Relaxed point defects in ZnSnAsP (I212121)

Each is one defect in a periodic cell, named by the atoms that it adds and removes. Nearby atoms may have rearranged, and its site needn't be the most stable one. Unless it was free, the lattice is the bulk crystal's, which may come from another functional.

One interstitial C atom (As12CP12Sn12Zn12, charge +2), loosely relaxed in r2SCAN:
49
Lattice="-2.8685 -8.6489 -5.7786 2.8685 -8.6489 5.7786 -11.4738 0 0" pbc="T T T"
Sn -5.753 -10.078 -4.357
Zn -8.686 -7.198 -4.439
Zn -2.929 -7.161 -4.418
Sn -11.551 -9.986 -4.317
As -7.331 -11.528 -2.886
As -9.877 -8.663 -2.859
As -4.148 -8.666 -2.895
As -7.448 -5.774 -2.908
As -1.579 -11.476 -2.828
As -1.575 -5.776 -2.847
Sn -5.973 -7.42 -1.579
Sn -11.44 -12.968 -1.467
Sn -5.725 -12.927 -1.394
Sn -11.439 -7.213 -1.393
Zn -8.673 -10.164 -1.332
Zn -2.894 -10.079 -1.306
Zn -8.618 -4.296 -1.32
Zn -2.302 -4.164 -1.225
C -4.349 -4.25 -0.716
P -4.487 -5.875 -0.222
P -4.307 -17.14 0.029
P -10.008 -17.025 0.009
P -7.177 -14.462 -0.003
P -1.428 -14.497 -0.036
P -4.29 -11.411 0.039
P -7.253 -8.852 0.028
P -1.47 -8.726 0.027
P -10.025 -5.656 0.015
P -7.293 -2.846 0.004
P -10.075 -11.495 0.051
P -1.182 -2.781 0.144
Zn 0.187 -9.904 1.215
Zn -5.672 -4.087 1.156
Zn -5.733 -10.097 1.348
Sn -2.921 -13.048 1.412
Sn -8.598 -7.199 1.41
Zn 0.119 -4.29 1.41
Sn -8.581 -12.96 1.48
Sn -2.823 -7.125 1.476
As -6.939 -5.685 2.737
As -4.492 -8.575 2.841
As -6.988 -11.499 2.918
As 1.277 -8.624 2.934
As -1.243 -5.682 2.909
As -1.567 -11.924 3.412
Sn -8.487 -9.959 4.368
Sn -2.972 -9.931 4.444
Zn -0.025 -7.178 4.437
Zn -5.722 -7.083 4.389

One interstitial C atom (As12CP12Sn12Zn12, charge +4), loosely relaxed in r2SCAN:
49
Lattice="-2.8685 -8.6489 -5.7786 2.8685 -8.6489 5.7786 -11.4738 0 0" pbc="T T T"
P -7.581 -9.299 -5.34
Zn -8.691 -7.255 -4.38
Zn -2.774 -7.109 -4.45
Sn -5.36 -10.038 -4.274
Sn -11.561 -9.997 -4.21
As -7.317 -11.223 -2.976
As -7.265 -5.853 -2.997
As -1.621 -11.551 -2.863
As -1.59 -5.658 -2.893
As -9.991 -8.538 -2.791
As -3.949 -8.515 -2.834
Zn -8.855 -4.668 -1.641
Sn -5.802 -13.083 -1.462
Sn -5.705 -7.219 -1.454
Sn -11.442 -12.883 -1.389
Zn -2.905 -4.23 -1.372
Zn -2.85 -10.087 -1.33
Zn -8.717 -9.916 -1.279
Sn -11.585 -7.114 -1.35
P -4.374 -11.442 -0.121
P -4.213 -5.705 -0.079
P -1.378 -2.999 -0.053
P -10.014 -17.191 0.016
P -7.18 -14.57 0.01
P -1.373 -14.467 0.015
P -9.979 -11.397 0.023
P -1.414 -8.79 0.007
P -7.149 -8.723 -0.023
P -10.037 -5.679 0.054
P -6.836 -2.797 0.3
C -5.384 -2.141 1.109
Zn -5.741 -10.117 1.246
Sn -2.914 -12.954 1.323
Zn 0.029 -10.075 1.339
Zn -5.784 -4.749 1.257
Zn 0.02 -4.292 1.33
Sn -8.553 -12.945 1.435
Sn -2.853 -7.269 1.374
Sn -8.571 -7.212 1.431
As -1.303 -11.534 2.806
As -4.59 -8.584 2.767
As -1.323 -5.755 2.802
As -6.933 -11.503 2.888
As 1.305 -8.684 2.894
As -7.032 -5.773 2.986
Sn -3.02 -10.112 4.063
Zn 0.324 -6.879 4.135
Sn -8.543 -10.083 4.363
Zn -5.731 -7.23 4.467

One interstitial C atom (As12CP12Sn12Zn12), loosely relaxed in r2SCAN:
49
Lattice="-2.8685 -8.6489 -5.7786 2.8685 -8.6489 5.7786 -11.4738 0 0" pbc="T T T"
Zn -2.91 -7.395 -4.623
Zn -8.558 -7.156 -4.4
Sn -5.808 -10.132 -4.341
Sn -11.072 -10.103 -4.119
As -1.631 -5.883 -3.008
As -1.51 -11.411 -2.906
As -4.202 -8.67 -2.922
As -7.378 -11.557 -2.834
As -7.334 -5.686 -2.848
As -9.678 -8.53 -2.681
Sn -11.501 -12.951 -1.403
Sn -5.74 -12.939 -1.378
Zn -2.917 -10.066 -1.37
Sn -11.485 -7.159 -1.424
Sn -5.751 -7.207 -1.419
Zn -2.869 -4.409 -1.421
Zn -8.627 -4.231 -1.285
Zn -8.552 -10.116 -1.209
P -1.461 -8.732 -0.073
P -4.311 -17.18 0.019
P -1.467 -14.491 0.001
P -10.052 -11.449 0.03
P -4.311 -11.389 0.039
P -4.264 -5.714 -0.015
P -10.059 -5.606 0.007
P -1.514 -2.985 -0.035
P -7.164 -14.483 0.066
P -7.137 -8.731 0.075
P -7.03 -3.077 0.075
Zn -0.082 -10.103 1.243
Zn 0.047 -4.182 1.33
Sn -2.869 -12.945 1.441
Zn -5.736 -10.074 1.433
Sn -8.652 -7.191 1.414
Sn -2.789 -7.185 1.416
Zn -5.65 -4.442 1.394
Sn -8.605 -12.936 1.502
As 1.03 -8.524 2.723
As -1.252 -11.526 2.879
As -4.383 -8.625 2.895
As -7.062 -5.786 2.923
As -1.268 -5.641 2.88
As -7.103 -11.396 3.022
Sn -8.971 -9.949 4.24
Sn -2.83 -10.116 4.389
Zn -5.643 -7.095 4.394
Zn -0.074 -7.12 4.432
P -6.331 -9.319 5.296
C -7.865 -8.653 5.608

One interstitial C atom (As12CP12Sn12Zn12, charge -2), loosely relaxed in r2SCAN:
49
Lattice="-2.8685 -8.6489 -5.7786 2.8685 -8.6489 5.7786 -11.4738 0 0" pbc="T T T"
Sn -5.625 -10.328 -4.551
Zn -2.828 -7.22 -4.514
Zn -8.619 -7.127 -4.512
Sn -11.382 -9.898 -4.412
As -4.2 -8.68 -3.028
As -7.365 -5.667 -3.02
As -7.317 -11.542 -2.892
As -1.476 -11.338 -2.94
As -9.802 -8.55 -2.867
As -1.605 -5.792 -2.934
Sn -5.934 -7.334 -1.641
Sn -11.5 -12.94 -1.456
Zn -8.651 -10.163 -1.38
Zn -2.919 -10.019 -1.417
Sn -11.477 -7.168 -1.407
Zn -3.027 -4.522 -1.403
Zn -8.576 -4.227 -1.438
Sn -5.682 -12.852 -1.322
P -4.643 -5.783 -0.224
P -9.879 -5.694 -0.071
P -4.306 -17.218 0.043
P -1.436 -14.492 -0.024
P -7.203 -14.42 -0.005
P -10.094 -11.421 0.005
P -7.211 -8.825 -0.038
P -1.451 -8.758 -0.049
P -7.159 -2.898 -0.029
P -4.265 -11.279 0.082
P -1.761 -4.113 0.532
Sn -3.07 -7.188 1.121
Zn -5.746 -4.299 1.311
Zn 0.444 -4.18 1.252
Sn -2.803 -12.899 1.402
Zn -5.743 -10.012 1.42
Zn 0.012 -10.013 1.368
Sn -8.577 -7.265 1.423
Sn -8.608 -12.909 1.457
C -1.948 -5.481 1.578
As -7.037 -5.718 2.846
As -1.22 -11.487 2.929
As -7.085 -11.42 2.927
As 1.329 -8.656 2.92
As -4.439 -8.527 2.886
As -0.907 -5.392 3.19
Sn -2.852 -10.015 4.331
Zn -0.052 -7.279 4.419
Zn -5.746 -7.099 4.417
Sn -8.828 -10.268 4.63
P -7.151 -8.517 5.669

One interstitial C atom (As12CP12Sn12Zn12, charge -1, atomic moments summing to 0.5 μB), loosely relaxed in r2SCAN:
49
Lattice="-2.8685 -8.6489 -5.7786 2.8685 -8.6489 5.7786 -11.4738 0 0" pbc="T T T"
Zn -2.956 -7.31 -4.6
Zn -8.553 -7.17 -4.422
Sn -5.818 -10.151 -4.321
Sn -11.188 -10.149 -4.281
As -1.589 -5.852 -3.04
As -1.523 -11.461 -2.927
As -4.217 -8.656 -2.912
As -7.341 -5.704 -2.857
As -7.385 -11.561 -2.819
As -9.738 -8.608 -2.808
Sn -11.445 -7.175 -1.491
Sn -11.476 -12.965 -1.41
Sn -5.707 -12.914 -1.385
Zn -2.897 -10.058 -1.394
Sn -5.786 -7.24 -1.404
Zn -2.914 -4.487 -1.449
Zn -8.592 -4.235 -1.274
Zn -8.612 -10.108 -1.242
P -1.403 -8.74 -0.128
P -4.293 -17.199 0.012
P -1.505 -14.45 -0.005
P -10.034 -11.472 0.034
P -4.319 -11.335 0.038
P -4.282 -5.765 -0.011
P -10.039 -5.635 -0.007
P -1.617 -3.105 0.003
P -7.101 -14.411 0.079
P -7.185 -8.755 0.075
P -6.981 -3.095 0.06
Zn -0.061 -10.119 1.222
Zn 0.033 -4.237 1.312
Sn -2.901 -12.916 1.432
Sn -2.727 -7.208 1.359
Zn -5.639 -4.462 1.414
Zn -5.728 -10.018 1.452
Sn -8.649 -7.21 1.455
Sn -8.493 -12.834 1.584
As 1.031 -8.568 2.746
As -4.297 -8.58 2.846
As -1.246 -11.54 2.866
As -1.257 -5.664 2.879
As -7.015 -5.826 2.954
As -7.009 -11.185 3.242
Sn -2.82 -10.115 4.364
Sn -9.081 -10 4.392
Zn -5.484 -7.101 4.444
Zn -0.064 -7.138 4.431
P -6.419 -9.096 5.256
C -8.06 -8.663 5.692

One interstitial C atom (As12CP12Sn12Zn12, charge +1, atomic moments summing to 0.5 μB), loosely relaxed in r2SCAN:
49
Lattice="-2.8685 -8.6489 -5.7786 2.8685 -8.6489 5.7786 -11.4738 0 0" pbc="T T T"
Zn -8.659 -7.236 -4.454
Zn -2.943 -7.142 -4.381
Sn -5.748 -10.062 -4.344
Sn -11.544 -10.019 -4.297
As -7.339 -11.527 -2.897
As -9.839 -8.706 -2.865
As -7.483 -5.766 -2.908
As -1.448 -5.84 -2.853
As -1.585 -11.493 -2.801
As -4.174 -8.614 -2.844
Sn -5.718 -12.952 -1.465
Sn -5.923 -7.262 -1.498
Sn -11.491 -12.957 -1.358
Zn -8.634 -10.16 -1.297
Zn -2.864 -10.039 -1.295
Sn -11.391 -7.316 -1.339
Zn -8.647 -4.3 -1.309
C -4.039 -4.298 -1.318
Zn -2.088 -4.192 -1.256
P -4.663 -5.446 -0.212
P -4.327 -17.194 -0.006
P -7.127 -14.484 -0.031
P -1.493 -14.496 0.017
P -4.34 -11.393 -0.027
P -7.234 -8.778 0.033
P -10.027 -5.678 0.036
P -7.29 -2.87 0.009
P -9.996 -17.028 0.061
P -10.035 -11.487 0.093
P -1.419 -8.795 0.117
P -1.13 -2.771 0.182
Zn -5.742 -10.069 1.341
Sn -2.905 -7.044 1.277
Sn -3.03 -13.019 1.378
Zn -5.923 -4.174 1.41
Sn -8.509 -12.989 1.453
Zn 0.055 -10.183 1.498
Sn -8.628 -7.213 1.461
Zn 0.122 -4.337 1.459
As -4.506 -8.515 2.788
As -6.974 -11.482 2.92
As -1.27 -5.755 2.866
As -7.051 -5.73 2.911
As 1.274 -8.659 2.961
As -1.514 -11.703 3.058
Sn -3.01 -9.97 4.365
Sn -8.46 -9.939 4.391
Zn -0.039 -7.202 4.436
Zn -5.716 -7.121 4.426

One interstitial C atom (As12CP12Sn12Zn12, charge +3, atomic moments summing to 0.6 μB), loosely relaxed in r2SCAN:
49
Lattice="-2.8685 -8.6489 -5.7786 2.8685 -8.6489 5.7786 -11.4738 0 0" pbc="T T T"
P -7.578 -9.271 -5.337
Zn -8.665 -7.276 -4.408
Zn -2.775 -7.102 -4.443
Sn -11.553 -10.012 -4.252
Sn -5.361 -10.018 -4.304
As -7.273 -5.854 -2.988
As -1.623 -11.538 -2.869
As -7.308 -11.146 -2.941
As -1.58 -5.66 -2.881
As -9.985 -8.557 -2.808
As -3.952 -8.515 -2.83
Zn -8.832 -4.656 -1.611
Sn -5.84 -13.045 -1.512
Sn -11.445 -12.876 -1.403
Sn -5.71 -7.226 -1.449
Sn -11.567 -7.149 -1.368
Zn -2.896 -4.237 -1.367
Zn -2.857 -10.098 -1.327
Zn -8.71 -9.922 -1.266
P -4.384 -11.45 -0.124
P -4.232 -5.693 -0.069
P -10.035 -17.175 0.011
P -7.163 -14.556 0.011
P -1.373 -14.466 0.005
P -9.981 -11.403 0.023
P -1.427 -8.786 0.012
P -7.147 -8.724 0.003
P -1.37 -3.008 -0.036
P -10.042 -5.692 0.056
P -6.836 -2.76 0.299
C -5.375 -2.132 1.122
Zn -5.868 -4.736 1.195
Sn -2.929 -12.966 1.313
Zn -5.723 -10.119 1.265
Zn 0.021 -10.089 1.331
Zn 0.028 -4.316 1.349
Sn -8.547 -12.956 1.435
Sn -2.867 -7.264 1.378
Sn -8.579 -7.219 1.444
As -1.3 -11.566 2.783
As -4.57 -8.597 2.795
As -1.332 -5.766 2.819
As -6.931 -11.504 2.898
As 1.293 -8.699 2.901
As -7.033 -5.773 2.984
Sn -2.953 -10.113 4.066
Zn 0.323 -6.889 4.132
Sn -8.543 -10.092 4.369
Zn -5.722 -7.222 4.475
